Relaxed structures: amorphous SiO2/HfO2 with an oxide layer of 75% Pa and 25% Ta

Each slab has the added oxide between SiO2 below and HfO2 above. Learned potentials melted, quenched and relaxed it. DFT then relaxed only its middle, for up to 12 steps.

A slab (Hf24O116Pa6Si24Ta2), relaxed in r2SCAN:
172
Lattice="10.5 0 0 0 10.5 0 0 0 30" pbc="T T F"
O 6.755 5.609 5.283
O 3.919 6.022 5.274
O 9.316 6.219 5.291
O 10.026 8.776 5.29
O 8.464 3.611 5.458
O 1.366 6.71 5.456
O 8.96 0.891 5.672
Si 8.218 5.173 5.857
Si 10.4 7.28 5.858
O 2.693 2.35 5.97
O 5.055 3.831 6.024
Si 5.292 5.45 5.957
O 0.951 0.298 6.138
Si 9.948 10.167 6.14
Si 2.692 6.386 6.308
Si 8.991 2.382 6.377
Si 4.161 2.634 6.642
O 0.071 2.704 6.649
O 4.995 1.237 6.665
Si 1.38 1.749 6.736
O 3.12 7.67 7.202
O 5.401 6.365 7.324
O 5.299 9.043 7.276
O 2.547 5.173 7.401
O 8.339 5.241 7.476
O 10.437 7.407 7.489
O 9.418 9.768 7.638
O 8.08 2.36 7.731
Si 5.199 0.071 7.791
Si 4.609 7.704 7.859
O 3.86 3.095 8.164
O 1.715 1.569 8.299
O 6.625 0.3 8.499
Si 9.597 8.398 8.488
Si 3.162 4.442 8.729
O 3.906 0.121 8.769
O 8.208 7.57 8.758
Si 8.342 5.941 8.917
Si 7.29 1.695 8.951
O 6.152 2.748 9.345
Si 2.889 1.165 9.48
O 4.498 7.641 9.465
O 4.425 4.789 9.691
O 6.996 5.563 9.737
O 1.945 4.417 9.812
O 9.534 5.259 9.765
O 10.336 8.85 9.833
O 8.178 1.391 10.23
Si 5.032 3.369 10.306
O 3.816 2.233 10.447
O 2.198 0.23 10.587
Si 4.205 7.36 11.046
Si 9.533 4.749 11.312
Si 6.621 5.473 11.305
O 2.885 6.429 11.293
Si 10.289 9.45 11.345
Si 2.077 5.011 11.359
O 10.125 0.543 11.564
Si 8.93 1.632 11.626
O 9.508 3.166 11.588
O 5.872 4.02 11.575
O 5.583 6.68 11.683
O 3.815 8.798 11.71
O 0.48 5.385 11.802
Si 2.585 9.86 11.935
O 8.174 5.462 12.014
O 1.186 8.973 12.067
O 9.165 8.617 12.151
O 2.756 3.979 12.358
O 7.983 1.369 12.895
O 2.815 0.395 13.124
O 5.355 1.474 13.302
Pa 10.068 7.277 13.58
Pa 3.434 2.378 13.841
Si 6.773 0.993 13.928
O 10.217 5.454 14.36
O 6.855 9.928 14.445
O 1.692 2.624 14.69
O 0.89 8.242 14.73
O 8.845 7.92 15.173
O 6.977 1.817 15.317
O 2.887 4.961 15.415
O 4.541 2.829 15.672
Pa 0.981 4.485 15.916
Ta 7.522 9.115 16.091
O 9.17 10.326 16.262
O 9.992 3.203 16.418
O 6.568 7.586 16.703
Pa 0.296 8.664 16.792
Ta 5.895 1.826 16.877
O 4.273 0.766 17.045
Hf 4.025 4.471 17.131
O 0.71 6.579 17.075
O 1.042 0.356 17.228
O 2.394 8.679 17.203
O 6.655 10.389 17.266
Hf 9.783 1.467 17.4
O 2.204 3.593 17.511
O 5.988 3.698 17.464
O 3.702 6.287 17.743
O 7.801 2.055 17.901
O 8.606 8.414 17.869
Hf 2.825 0.001 18.099
Pa 7.395 6.9 18.672
Hf 2.311 7.189 18.786
O 0.259 2.353 19.027
O 0.6 8.454 19.041
O 9.407 0.245 19.107
O 5.681 1.724 19.146
O 3.955 3.996 19.174
Hf 7.06 3.5 19.313
O 8.63 4.771 19.326
O 6.088 5.419 19.333
Pa 7.249 0.122 19.546
O 1.187 5.361 19.495
O 6.23 8.597 19.456
O 3.329 9.091 19.491
O 2.853 1.429 19.635
Hf 1.946 3.428 19.594
O 8.77 7.12 20.329
O 8.048 2.106 20.499
O 3.393 6.813 20.52
Hf 9.953 1.591 20.748
Hf 10.075 5.436 20.707
Hf 10.037 8.778 20.746
Hf 4.418 1.958 20.81
Hf 4.548 5.187 20.816
Hf 4.702 8.501 20.823
O 8.325 9.93 21.123
O 5.438 0.021 21.171
O 0.376 3.476 21.235
O 5.869 3.481 21.173
O 3.165 3.522 21.335
O 0.576 10.471 21.299
O 5.78 6.873 21.379
O 0.566 7.079 21.36
O 4.622 1.709 22.937
O 9.872 1.714 22.934
O 4.626 5.21 22.937
O 9.876 5.215 22.936
O 4.628 8.715 22.94
O 9.879 8.707 22.937
O 1.897 1.709 23.13
O 7.147 1.71 23.133
O 1.901 5.21 23.132
O 7.151 5.211 23.131
O 1.906 8.709 23.131
O 7.153 8.708 23.133
Hf 0.783 3.46 23.418
Hf 6.033 3.461 23.421
Hf 0.785 6.96 23.421
Hf 6.037 6.959 23.421
Hf 0.786 10.458 23.417
Hf 6.034 10.458 23.422
Hf 3.368 1.708 24.519
Hf 8.618 1.71 24.518
Hf 3.368 5.207 24.521
Hf 8.62 5.21 24.52
Hf 3.372 8.708 24.522
Hf 8.622 8.709 24.521
O 2.219 3.457 24.947
O 4.66 3.459 24.889
O 7.47 3.462 24.948
O 9.91 3.462 24.887
O 4.663 6.957 24.89
O 7.473 6.959 24.95
O 9.914 6.96 24.892
O 2.221 10.458 24.946
O 4.663 10.46 24.895
O 7.472 10.458 24.947
O 9.912 10.462 24.885
O 2.222 6.96 24.95

A slab (Hf24O116Pa6Si24Ta2), relaxed in r2SCAN:
172
Lattice="10.5 0 0 0 10.5 0 0 0 30" pbc="T T F"
O 9.346 1.275 5.448
O 10.116 6.56 5.433
O 10.09 9.16 5.364
O 9.196 4.045 5.58
O 2.081 8.043 5.673
Si 0.441 7.893 5.945
O 7.469 5.895 6.114
Si 9.2 10.285 6.14
Si 9.087 5.543 6.225
O 7.614 9.796 6.236
O 4.703 9.292 6.264
O 5.853 1.203 6.43
Si 9.341 2.633 6.369
O 4.55 5.86 6.42
Si 3.198 8.731 6.745
Si 6.062 10.117 6.775
O 5.995 3.833 6.891
Si 6.083 5.442 6.887
O 8.076 2.392 7.348
O 0.166 2.857 7.271
O 2.293 9.936 7.34
Si 6.465 2.39 7.373
O 10.027 10.475 7.545
Si 3.392 6.002 7.622
O 0.282 7.858 7.587
O 1.754 5.787 7.688
O 9.614 5.577 7.801
O 3.493 7.612 7.898
Si 1.002 10.329 8.239
O 6.267 6.156 8.33
Si 0.398 6.431 8.397
O 6.15 9.936 8.392
O 3.85 4.76 8.591
O 1.461 1.271 8.821
Si 0.568 2.601 8.813
O 6.029 2.026 8.891
O 1.569 3.709 9.392
Si 6.489 0.575 9.537
O 0.985 9.388 9.559
Si 6.494 6.886 9.739
O 8.016 7.456 9.699
O 9.777 2.586 9.778
Si 3.01 4.19 9.876
O 8.033 0.674 10.046
O 0.068 6.584 9.964
O 5.41 8.034 10.215
Si 9.244 7.206 10.741
O 5.671 0.056 10.826
Si 9.206 1.501 10.827
O 3.835 3.082 10.759
O 2.693 5.44 10.859
O 6.386 5.817 10.948
Si 0.446 9.567 11.065
O 10.447 0.576 11.293
O 9.663 8.644 11.311
Si 5.434 9.088 11.474
O 6.315 2.852 11.832
O 8.721 6.364 12.005
Si 4.76 3.214 12.097
O 1.576 9.109 12.103
O 8.695 2.194 12.195
Si 3.1 5.506 12.415
O 4.125 9.384 12.4
O 4.613 4.828 12.492
O 6.461 8.379 12.564
O 3.246 7.051 12.772
Si 7.259 2.036 12.916
Si 2.826 8.602 12.947
Pa 6.827 6.175 12.967
O 6.962 0.467 13.193
O 4.445 2.401 13.446
O 2.159 4.671 13.403
O 7.942 5.122 14.135
O 7.112 2.744 14.38
O 2.467 8.772 14.512
O 10.315 3.652 14.604
O 8.537 8.381 14.715
Pa 6.822 9.613 14.84
O 5.233 4.747 15.012
O 5.809 7.391 15.175
O 2.9 2.445 15.505
Pa 5.041 2.615 15.513
Pa 1.762 4.165 15.456
O 2.819 6.27 15.526
O 5.458 0.51 15.604
O 8.282 0.717 15.621
Pa 8.721 3.906 15.797
Si 2.22 7.787 15.784
O 0.625 7.504 16.002
O 8.578 6.085 16.338
Ta 9.243 7.79 16.437
Pa 4.873 6.143 16.532
O 6.887 3.696 16.851
O 0.301 4.595 16.878
O 3.3 8.245 16.916
O 3.727 4.298 16.992
O 7.541 8.969 16.962
O 10.127 2.213 17.135
O 10.23 9.586 17.116
Ta 9.112 0.663 17.236
O 7.956 1.734 18.428
O 5.344 7.538 18.459
O 9.149 7.487 18.47
O 5.183 2.391 18.663
O 1.931 2.483 18.697
O 5.379 4.994 18.745
Hf 0.269 3.718 18.816
O 8.783 4.517 18.792
O 5.259 10.075 18.792
O 1.837 10.184 18.822
O 1.905 4.98 18.889
O 1.728 7.694 18.863
Hf 3.489 8.858 18.947
Hf 6.93 3.541 19.007
Hf 6.932 8.919 18.964
O 8.787 10.052 19.009
Hf 3.562 3.656 19.097
Hf 0.142 8.894 19.199
O 10.341 2.111 20.084
Hf 8.86 6.138 20.201
Hf 5.213 1.016 20.284
Hf 1.784 1.069 20.254
Hf 1.805 6.327 20.343
Hf 5.37 6.299 20.292
O 7.159 7.411 20.291
Hf 8.618 1.062 20.383
O 3.648 7.441 20.419
O 3.534 2.189 20.59
O 6.956 2.244 20.63
O 10.467 7.393 20.623
O 0.067 4.861 20.662
O 3.65 4.919 20.75
O 7.054 4.911 20.709
O 6.967 10.141 20.727
O 3.541 10.156 20.719
O 0.105 10.177 20.794
O 1.796 0.797 22.411
O 5.307 0.792 22.415
O 8.807 0.796 22.413
O 1.79 6.045 22.408
O 5.306 6.041 22.41
O 8.795 6.047 22.411
O 1.796 3.521 22.602
O 5.299 3.515 22.599
O 8.796 3.52 22.604
O 1.801 8.771 22.597
O 5.304 8.768 22.603
O 8.802 8.77 22.608
Hf 0.045 4.639 22.892
Hf 3.547 4.635 22.889
Hf 7.048 4.638 22.894
Hf 0.052 9.891 22.895
Hf 3.552 9.887 22.894
Hf 7.055 9.887 22.897
Hf 1.796 2.054 23.993
Hf 5.3 2.054 23.994
Hf 8.799 2.054 23.994
Hf 1.798 7.305 23.988
Hf 5.301 7.301 23.991
Hf 8.801 7.301 23.995
O 0.052 0.763 24.368
O 3.549 0.762 24.362
O 7.056 0.763 24.366
O 0.047 3.205 24.421
O 3.548 3.203 24.419
O 7.045 3.205 24.423
O 0.045 6.013 24.363
O 3.548 6.012 24.354
O 7.05 6.012 24.367
O 0.054 8.454 24.421
O 3.549 8.452 24.419
O 7.049 8.453 24.425

A slab (Hf24O116Pa6Si24Ta2), relaxed in r2SCAN:
172
Lattice="10.5 0 0 0 10.5 0 0 0 30" pbc="T T F"
O 8.869 8.301 5.388
O 10.175 5.834 5.509
O 0.759 0.532 5.645
O 6.502 7.397 5.635
O 6.655 10.052 5.638
O 0.396 3.266 5.691
O 6.299 2.237 5.774
O 8.28 4 5.789
O 0.887 8.255 5.949
Si 7.415 8.677 6.032
Si 10.03 7.358 6.075
Si 9.808 4.388 6.183
O 5.803 4.938 6.187
Si 6.811 3.659 6.381
Si 0.844 1.93 6.495
Si 6.358 0.833 6.619
Si 0.954 9.727 6.631
Si 6.037 6.415 6.83
O 2.39 1.992 7.059
O 4.859 0.7 7.335
O 2.43 9.941 7.299
O 7.738 0.859 7.517
O 4.779 7.23 7.472
O 9.678 7.114 7.639
O 10.222 1.77 7.695
O 7.6 8.695 7.674
O 10.159 9.803 7.653
Si 3.263 0.778 7.769
O 9.866 4.404 7.798
O 6.827 3.411 7.977
O 7.197 6.24 7.989
Si 9.21 0.554 8.164
Si 8.287 7.394 8.407
O 2.878 5.903 8.539
O 1.593 3.683 8.834
O 4.265 3.652 8.796
Si 3.914 7.117 8.815
Si 0.061 4.074 9.198
Si 5.869 3.593 9.259
Si 2.919 4.449 9.293
O 3.208 0.909 9.369
O 3.13 8.301 9.61
O 8.877 0.253 9.72
O 8.549 7.523 9.938
O 9.932 2.828 10.046
O 4.97 6.747 9.985
O 6.01 2.301 10.199
O 6.496 4.785 10.192
O 0.04 5.32 10.224
Si 2.83 0.873 10.925
O 2.902 4.489 10.923
Si 5.87 6.008 11.06
Si 2.649 8.365 11.192
Si 8.495 0.199 11.293
O 1.595 1.836 11.283
O 2.396 9.932 11.439
Si 0.048 2.334 11.47
O 1.324 7.498 11.466
Si 8.339 7.691 11.501
O 6.93 0.488 11.659
O 4.182 1.381 11.745
Si 5.837 1.663 11.663
O 6.793 7.179 11.796
O 8.65 9.207 11.881
O 9.54 1.191 12.03
O 5.167 5.334 12.323
Pa 0.526 5.678 12.272
O 0.14 3.612 12.432
O 9.161 6.712 12.427
O 3.703 7.906 12.368
O 5.99 2.631 12.948
Pa 3.815 3.829 12.88
O 2.626 5.685 13.316
Si 3.371 7.095 13.761
O 2.38 2.95 14.066
O 10.287 5.46 14.377
O 7.272 5.107 14.502
Pa 6.809 7.234 14.54
O 4.744 6.792 14.576
O 5.79 9.18 14.622
O 4.601 3.999 14.825
O 2.298 7.755 14.764
O 8.482 8.36 14.867
Hf 6.429 2.997 15.101
O 8.555 3.095 15.063
O 4.764 1.609 15.401
Ta 9.04 4.971 15.61
O 7.122 1.124 15.942
Pa 2.915 2.911 16.116
O 2.443 0.696 16.176
Pa 5.362 10.277 16.264
O 7.959 6.47 16.416
O 2.649 5.139 16.524
O 10.407 1.121 16.652
O 0.551 9.139 16.679
O 10.426 6.628 16.772
Pa 2 7.155 16.826
Hf 9.112 8.173 16.806
Hf 8.723 2.053 16.897
O 9.962 3.964 16.934
Si 1.143 0.151 16.984
O 6.916 3.545 17.037
O 7.02 9.014 17.086
O 3.618 8.675 17.16
O 4.1 2.883 17.728
O 8.268 0.505 18.484
O 1.538 2.986 18.481
O 1.678 0.248 18.551
O 5.281 10.191 18.614
O 8.836 2.875 18.743
O 8.587 5.392 18.939
O 1.709 5.495 18.919
O 1.656 8.114 18.913
O 8.801 8.307 18.911
Hf 6.972 4.087 19.025
Hf 10.442 4.235 19.01
O 5.128 5.102 19.008
Hf 3.282 9.508 19.132
Ta 7.109 9.591 19.09
Hf 3.254 4.035 19.196
O 6.607 7.89 19.994
Hf 1.537 1.539 20.32
Hf 8.499 6.796 20.316
O 3.714 7.923 20.275
Hf 8.669 1.579 20.378
O 6.97 2.738 20.37
Hf 1.81 6.82 20.41
Hf 5.155 6.537 20.45
O 3.076 2.81 20.602
O 10.429 2.974 20.571
O 10.39 5.957 20.688
O 3.015 0.082 20.763
O 10.335 0.368 20.834
O 7.242 10.463 20.761
O 3.343 5.497 20.862
O 6.944 5.512 20.851
O 1.61 1.438 22.491
O 5.114 1.433 22.491
O 8.618 1.437 22.495
O 1.614 6.689 22.503
O 5.116 6.684 22.5
O 8.621 6.686 22.499
O 1.617 4.161 22.699
O 5.113 4.157 22.689
O 8.618 4.16 22.694
O 1.618 9.408 22.691
O 5.119 9.406 22.685
O 8.622 9.409 22.689
Hf 3.368 0.023 22.971
Hf 6.87 0.024 22.974
Hf 10.369 0.028 22.977
Hf 3.366 5.275 22.986
Hf 6.866 5.274 22.98
Hf 10.368 5.277 22.987
Hf 1.615 2.686 24.081
Hf 5.114 2.686 24.076
Hf 8.616 2.688 24.081
Hf 1.618 7.942 24.086
Hf 5.119 7.94 24.081
Hf 8.62 7.94 24.081
O 3.364 1.392 24.442
O 6.865 1.393 24.447
O 10.366 1.395 24.452
O 3.368 3.834 24.514
O 6.862 3.834 24.504
O 10.365 3.837 24.513
O 3.368 6.647 24.457
O 6.871 6.644 24.452
O 10.367 6.647 24.461
O 3.371 9.089 24.504
O 6.869 9.086 24.502
O 10.369 9.091 24.509

A slab (Hf24O116Pa6Si24Ta2), relaxed in r2SCAN:
172
Lattice="10.5 0 0 0 10.5 0 0 0 29" pbc="T T F"
O 4.819 0.511 5.034
O 2.461 5.691 5.198
O 5.513 8.206 5.186
O 7.657 6.452 5.339
O 1.726 8.403 5.301
O 7.354 10.024 5.302
O 10.147 10.12 5.274
O 2.208 0.648 5.362
O 3.628 3.132 5.388
O 5.112 5.533 5.375
O 10.402 6.494 5.568
Si 5.764 9.775 5.629
Si 3.611 1.467 5.711
Si 3.704 4.766 5.801
Si 6.106 6.777 5.778
Si 1.471 6.856 5.835
Si 1.202 9.896 5.781
Si 8.765 9.824 6.119
Si 8.962 6.721 6.31
O 8.879 8.307 6.715
O 5.441 9.821 7.236
O 8.666 0.412 7.308
O 3.866 1.414 7.311
O 3.632 4.993 7.421
O 1.766 6.825 7.444
O 6.324 6.992 7.383
O 1.096 9.805 7.385
O 8.414 3.063 7.456
O 8.94 5.704 7.589
Si 5.03 0.634 8.128
Si 7.987 1.631 8.105
O 6.371 1.542 8.178
Si 3.048 6.274 8.266
Si 8.961 4.293 8.386
O 4.09 7.516 8.464
O 0.04 3.918 8.747
Si 5.721 7.254 8.831
Si 0.462 9.998 8.935
O 0.385 1.124 9.189
O 9.484 9.281 9.219
O 6.747 8.404 9.424
O 4.372 0.51 9.599
O 2.844 5.469 9.646
O 8.35 1.776 9.696
Si 0.531 2.678 9.706
O 8.246 4.806 9.713
O 5.862 5.891 9.74
O 2.101 2.908 9.891
Si 8.233 8.667 10.105
O 1.416 9.294 10.078
O 4.449 3.162 10.408
Si 3.076 4.064 10.429
Si 6.981 5.109 10.66
Si 4.631 1.573 10.824
O 8.643 7.258 10.8
Si 7.521 2.099 11.075
O 6.177 1.219 11.155
O 10.381 3.043 11.152
O 6.926 3.584 11.22
O 7.989 9.707 11.329
O 2.443 7.329 11.633
Si 1.501 8.639 11.581
O 2.768 4.608 11.93
O 3.727 1.259 12.126
O 6.855 5.91 12.081
O 0.079 8.136 12.134
Si 9.356 7.054 12.28
O 8.491 1.802 12.352
O 9.703 5.472 12.412
Si 2.873 6.097 12.608
O 1.983 9.759 12.668
O 4.404 6.462 12.973
Pa 9.981 3.39 13.148
O 0.949 1.833 13.236
Si 5.78 5.688 13.286
O 5.456 4.113 13.395
Pa 7.973 10.127 13.375
Ta 2.528 0.847 13.586
O 8.606 7.72 13.583
O 6.442 1.21 13.814
O 1.962 5.932 13.936
O 6.349 9.111 13.991
O 3.167 2.587 14.361
O 6.404 6.147 14.694
Pa 5.348 2.564 14.776
O 4.013 0.067 14.882
O 9.241 2.625 14.929
O 9.708 5.598 14.984
O 8.111 0.045 15.403
O 1.7 0.791 15.551
O 1.909 8.147 15.558
Pa 1.112 6.345 15.847
Pa 8.156 6.644 15.771
Hf 5.91 9.744 15.835
O 6.881 3.63 16.024
O 1.079 4.155 16.104
Hf 2.302 2.647 16.259
O 9.878 8.076 16.382
Hf 2.814 9.734 16.422
O 6.03 1.181 16.508
O 4.158 3.516 16.488
Hf 8.264 1.845 16.576
O 7.057 8.17 16.575
O 4.461 8.57 16.639
O 9.081 0.228 17.749
O 9.541 5.723 17.707
O 3.48 0.442 17.922
Pa 5.755 4.308 17.897
O 7.035 6.085 17.896
Ta 9.98 9.134 17.932
O 9.481 2.812 18.029
O 1.701 6.042 17.995
O 1.352 9.443 18.025
O 7.039 2.495 18.22
O 1.753 2.769 18.166
O 6.156 9.733 18.239
Hf 0.343 4.339 18.444
Hf 5.725 7.797 18.397
O 4.494 5.888 18.553
Hf 5.596 0.988 18.833
O 4.615 2.973 19.036
O 9.343 8.004 19.234
O 4.002 8.185 19.413
Hf 8.364 6.218 19.613
Hf 2.797 6.423 19.672
Hf 2.743 9.78 19.73
Hf 2.848 2.418 19.818
Hf 8.28 2.807 19.797
O 7.013 4.417 19.991
O 9.594 4.503 20.031
O 1.902 4.444 20.107
O 6.799 7.519 20.062
O 4.165 0.766 20.243
O 1.549 0.91 20.21
O 7.021 1.178 20.247
O 1.659 7.966 20.23
O 2.873 2.683 21.841
O 2.868 6.182 21.84
O 2.874 9.697 21.842
O 8.125 2.684 21.859
O 8.12 6.187 21.858
O 8.129 9.693 21.859
O 0.343 2.684 22.045
O 0.34 6.183 22.041
O 5.595 6.188 22.044
O 0.346 9.685 22.046
O 5.6 9.689 22.05
O 5.599 2.686 22.051
Hf 1.46 0.936 22.327
Hf 6.714 0.937 22.344
Hf 1.456 4.434 22.324
Hf 6.71 4.436 22.341
Hf 1.455 7.934 22.323
Hf 6.71 7.937 22.341
Hf 4.12 2.685 23.431
Hf 9.377 2.681 23.441
Hf 4.118 6.185 23.429
Hf 9.374 6.182 23.44
Hf 4.122 9.689 23.429
Hf 9.379 9.684 23.442
O 2.829 0.94 23.802
O 8.083 0.936 23.82
O 2.825 4.437 23.798
O 8.079 4.435 23.815
O 2.826 7.938 23.792
O 8.08 7.936 23.815
O 0.026 0.933 23.862
O 5.269 0.936 23.863
O 0.022 4.433 23.859
O 5.265 4.439 23.859
O 0.022 7.93 23.857
O 5.265 7.936 23.86

A slab (Hf24O116Pa6Si24Ta2), relaxed in r2SCAN:
172
Lattice="10.5 0 0 0 10.5 0 0 0 30" pbc="T T F"
O 3.032 5.545 5.378
O 1.016 7.548 5.412
O 3.666 2.724 5.455
O 10.329 9.98 5.603
O 8.821 7.913 5.679
O 4.324 0.111 5.839
O 6.169 8.656 5.803
O 1.853 0.997 5.986
O 6.963 6.157 6.043
O 3.54 8.05 6.04
O 9.912 2.078 6.099
Si 3.625 4.202 6.144
Si 2.386 6.914 6.06
Si 10.304 8.427 6.081
Si 3.38 1.358 6.306
Si 7.364 7.682 6.346
Si 0.332 0.782 6.421
Si 4.714 9.126 6.384
O 7.902 3.769 6.531
O 5.187 4.408 6.511
O 10.488 4.592 6.823
Si 6.7 4.818 6.889
Si 9.413 3.357 6.966
O 2.556 3.998 7.367
O 1.871 6.428 7.543
O 10.494 8.426 7.711
Si 1.29 4.928 7.779
O 3.558 1.579 7.913
O 7.48 7.823 7.946
O 0.295 0.471 8.025
O 4.841 9.188 7.985
O 9.469 2.91 8.527
O 6.757 5.049 8.5
Si 10.331 9.633 8.8
O 4.723 3.605 9.127
O 8.785 9.828 9.208
Si 4.088 2.094 9.338
O 0.903 4.617 9.286
Si 7.856 8.507 9.337
Si 5.146 9.794 9.477
O 5.221 0.927 9.627
Si 10.15 3.704 9.769
Si 6.041 4.282 9.781
O 8.856 7.44 10.027
O 6.496 9.052 10.021
O 0.838 9.339 9.992
O 9.077 4.787 10.318
O 2.942 2.174 10.516
O 6.906 3.133 10.549
O 3.956 9.414 10.495
O 0.295 2.685 10.841
O 5.557 5.205 11.031
Si 9.259 6.248 11.021
O 2.869 5.398 11.429
Si 1.658 2.095 11.539
Si 1.016 9.492 11.576
O 0.226 6.168 11.703
O 1.382 0.542 11.912
O 8.196 1.283 11.916
O 4.607 7.348 11.933
Si 3.753 8.697 11.921
Si 7.329 2.631 12.032
Si 4.364 5.764 11.967
O 2.161 8.46 12.042
O 8.18 6.446 12.192
O 10.136 9.106 12.308
O 8.274 3.742 12.793
O 1.76 2.943 12.958
O 6.077 2.479 13.101
Pa 1.595 5.38 13.121
O 4.183 9.521 13.226
O 6.77 9.668 13.347
Pa 8.774 10.327 13.361
O 4.081 5.342 13.538
Ta 8.156 5.36 13.742
O 6.532 6.044 14.173
Si 5.426 9.542 14.243
O 9.834 6.113 14.349
O 1.934 6.977 14.398
O 10.206 1.046 14.6
O 7.813 1.358 14.726
O 2.373 0.702 14.987
Ta 6.064 2.06 14.991
O 5.144 0.461 15.085
Hf 1.246 2.256 15.141
O 1.116 4.375 15.093
O 5.612 8.346 15.314
O 8.712 9.409 15.349
Hf 5.066 5.541 15.443
O 5.109 3.586 15.541
O 8.333 4.522 15.562
Si 2.392 7.266 15.939
O 2.981 8.725 16.096
O 3.432 6.112 16.328
Pa 10.027 5.343 16.37
Pa 8.979 0.64 16.579
O 10.191 2.68 16.735
O 7.006 2.261 16.811
Hf 2.482 10.479 16.813
O 1.054 7.057 16.899
O 2.232 2.149 17.024
O 6.246 6.25 16.976
O 0.348 10.194 17.013
Pa 6.913 8.174 17.085
O 6.998 10.186 17.142
O 9.045 7.022 17.231
O 3.994 0.564 18.119
Hf 0.074 8.294 18.329
O 1.552 4.287 18.435
O 8.92 4.434 18.437
O 4.946 3.408 18.489
O 8.8 9.262 18.529
O 1.869 9.153 18.642
Pa 6.942 3.089 18.703
O 5.359 8.565 18.689
Hf 3.179 2.57 18.84
Hf 0.021 2.976 18.773
O 8.971 1.571 18.905
O 1.248 1.572 19.432
O 0.02 6.695 19.683
O 6.688 1.194 19.817
Hf 5.076 10.468 19.785
O 3.53 6.467 19.898
O 7.071 6.583 19.873
Hf 1.9 5.391 20.099
Hf 8.775 5.593 20.14
Hf 8.466 10.436 20.102
Hf 5.221 7.35 20.24
Hf 1.938 10.375 20.191
O 3.575 1.214 20.402
O 3.077 3.857 20.526
O 7.311 3.983 20.536
O 10.448 9.6 20.514
O 10.427 4.104 20.569
O 6.867 9.269 20.639
O 3.7 9.12 20.651
O 1.73 0.033 22.229
O 5.237 0.035 22.224
O 8.74 0.029 22.233
O 1.726 5.281 22.229
O 5.236 5.28 22.225
O 8.732 5.279 22.229
O 1.731 2.756 22.418
O 5.234 2.759 22.418
O 8.731 2.752 22.418
O 1.735 8.008 22.42
O 5.239 8.01 22.409
O 8.741 8.005 22.42
Hf 3.481 3.876 22.711
Hf 6.985 3.877 22.712
Hf 10.48 3.875 22.711
Hf 3.488 9.128 22.707
Hf 6.991 9.128 22.707
Hf 10.488 9.128 22.718
Hf 1.733 1.292 23.81
Hf 5.235 1.293 23.807
Hf 8.733 1.291 23.813
Hf 1.732 6.542 23.809
Hf 5.234 6.545 23.802
Hf 8.734 6.54 23.811
O 3.489 0.004 24.174
O 6.985 0.004 24.176
O 10.488 0.003 24.19
O 3.482 2.444 24.238
O 6.982 2.445 24.242
O 10.481 2.443 24.238
O 3.482 5.256 24.175
O 6.985 5.254 24.181
O 10.482 5.251 24.181
O 3.488 7.695 24.232
O 6.983 7.696 24.232
O 10.485 7.693 24.245
